Relaxed structures: CdS0.25Se0.4375Te0.3125/In0.75Al0.25As0.75Sb0.25 on GaSb(110)

Each layer is strained to the substrate's lattice, and an alloy is one quasirandom cell.

Bulk CdS0.25Se0.4375Te0.3125, strained in its (110) plane (16 Cd, 4 S, 7 Se and 5 Te atoms), relaxed in r2SCAN+rVV10:
32
Lattice="8.6394 0 0 0 12.218 0 0 0 8.8441" pbc="T T T"
Cd 0.061 5.965 1.026
S 2.14 4.473 1.11
Se 6.493 4.456 1.105
Cd 4.254 5.88 1.101
S 2.161 10.764 1.097
Se 6.474 10.814 1.081
Cd 0.067 12.209 1.111
Cd 4.247 0.026 1.159
Cd 2.21 2.975 3.158
Cd 6.482 9.287 3.202
Se 0.019 1.504 3.272
S 4.29 1.493 3.27
Cd 6.42 2.942 3.304
Te 0.045 7.629 3.275
Te 4.268 7.64 3.266
Cd 2.149 9.47 3.328
Cd 0.156 0.124 5.522
Cd 4.164 0.15 5.465
Se 6.505 4.435 5.524
Te 2.144 4.455 5.527
Cd 4.421 6.046 5.529
S 2.162 10.783 5.54
Te 6.478 10.792 5.543
Cd 8.551 6.132 5.624
Cd 6.468 2.974 7.744
Cd 2.092 9.398 7.735
Se 0.021 1.49 7.782
Se 4.294 1.471 7.776
Se 0.061 7.645 7.794
Te 4.278 7.644 7.789
Cd 6.573 9.198 7.847
Cd 2.166 3.006 7.901

A superlattice of the two layers (8 Al, 24 As, 32 Cd, 24 In, 8 S, 8 Sb, 14 Se and 10 Te atoms), relaxed in r2SCAN:
128
Lattice="8.6394 0 0 0 12.218 0 0 0 34.8854" pbc="T T T"
Cd 0.07 0.036 0.907
S 2.133 4.392 0.997
Cd 4.236 5.898 0.956
Cd 0.075 5.969 0.971
S 2.127 10.647 0.972
Se 6.495 4.431 1.098
Se 6.493 10.781 1.093
Cd 4.233 12.21 1.143
Cd 2.207 2.886 3.062
Se 0.033 1.388 3.19
Te 4.271 7.519 3.249
Cd 6.489 9.155 3.15
S 4.276 1.394 3.29
Cd 6.425 2.818 3.252
Te 0.045 7.506 3.312
Cd 2.145 9.331 3.275
Cd 0.147 0.025 5.462
Cd 4.167 0.042 5.473
Te 2.145 4.339 5.456
Se 6.509 4.309 5.486
Cd 4.427 5.922 5.514
S 2.157 10.679 5.476
Te 6.477 10.682 5.485
Cd 8.552 6.005 5.656
Se 0.025 1.373 7.741
Cd 6.472 2.862 7.717
Cd 2.096 9.288 7.671
Se 4.292 1.366 7.772
Cd 2.163 2.904 7.837
Se 0.065 7.533 7.804
Te 4.276 7.526 7.767
Cd 6.572 9.078 7.779
Se 6.492 4.346 9.924
S 2.143 4.36 9.905
Cd 4.254 5.782 9.947
Cd 0.063 5.858 9.889
S 2.157 10.636 9.896
Se 6.476 10.692 9.858
Cd 0.068 12.091 9.923
Cd 4.244 12.112 9.981
Cd 2.206 2.833 11.928
Cd 6.486 9.167 11.971
Se 0.022 1.361 12.103
S 4.291 1.362 12.088
Cd 6.427 2.801 12.1
Te 0.045 7.506 12.148
Te 4.265 7.528 12.124
Cd 2.141 9.362 12.139
Cd 4.17 0.055 14.313
Te 2.145 4.265 14.32
Se 6.506 4.263 14.341
Cd 4.415 5.847 14.337
S 2.152 10.702 14.338
Te 6.483 10.699 14.298
Cd 0.146 0.05 14.419
Cd 8.561 5.931 14.458
Cd 6.59 9.035 16.538
Cd 2.082 9.334 16.537
Se 4.297 1.439 16.614
Se 0.086 7.483 16.615
Te 4.258 7.515 16.561
Se 0.028 1.476 16.68
Cd 6.465 3.016 16.705
Cd 2.183 3.033 16.828
Sb 6.498 10.673 18.723
As 6.488 4.565 18.82
As 2.135 10.711 18.782
In 4.243 0.028 18.88
In 0.069 0.06 18.939
As 2.158 4.59 18.892
In 0 6.087 18.913
In 4.328 6.059 18.977
As 4.307 1.565 21.033
In 2.143 3.094 21.047
In 6.502 3.095 21.021
As 0.013 7.669 21.03
As 4.315 7.762 20.972
In 2.134 9.276 21.016
As 0.015 1.549 21.102
In 6.514 9.228 21.074
Al 4.305 0.038 22.98
Al 0.023 6.168 22.971
In 4.292 6.153 23.032
As 6.497 11.009 23.039
Al 0.016 0.114 23.11
As 2.042 4.757 23.067
As 6.591 4.783 23.068
As 2.144 10.923 23.152
As 0.018 1.577 25.127
Sb 4.311 1.612 25.112
Sb 0.115 7.76 25.105
In 6.498 9.378 25.097
In 2.059 3.236 25.204
In 6.589 3.216 25.203
Sb 4.204 7.843 25.225
Al 2.137 9.492 25.209
In 0.095 0.191 27.381
As 2.139 4.626 27.45
As 6.501 4.639 27.433
In 4.312 6.149 27.448
As 2.122 10.731 27.364
In 4.205 0.123 27.475
In 0.008 6.197 27.453
Sb 6.498 10.801 27.459
As 4.307 7.751 29.539
As 0.027 1.56 29.634
In 2.14 3.128 29.627
In 6.501 3.101 29.602
As 0.018 7.664 29.639
In 2.131 9.268 29.616
As 4.292 1.588 29.667
In 6.511 9.194 29.714
Al 4.299 0.034 31.585
Al 0.018 0.106 31.632
Al 0.019 6.211 31.599
In 4.299 6.22 31.644
As 2.049 4.803 31.655
As 6.585 4.812 31.653
As 2.143 10.916 31.749
As 6.493 10.999 31.665
As 0.01 1.516 33.649
Sb 4.31 1.528 33.75
In 2.063 3.124 33.661
In 6.577 3.11 33.667
Sb 0.122 7.766 33.748
In 6.494 9.365 33.738
Al 2.142 9.487 33.831
Sb 4.198 7.845 33.884
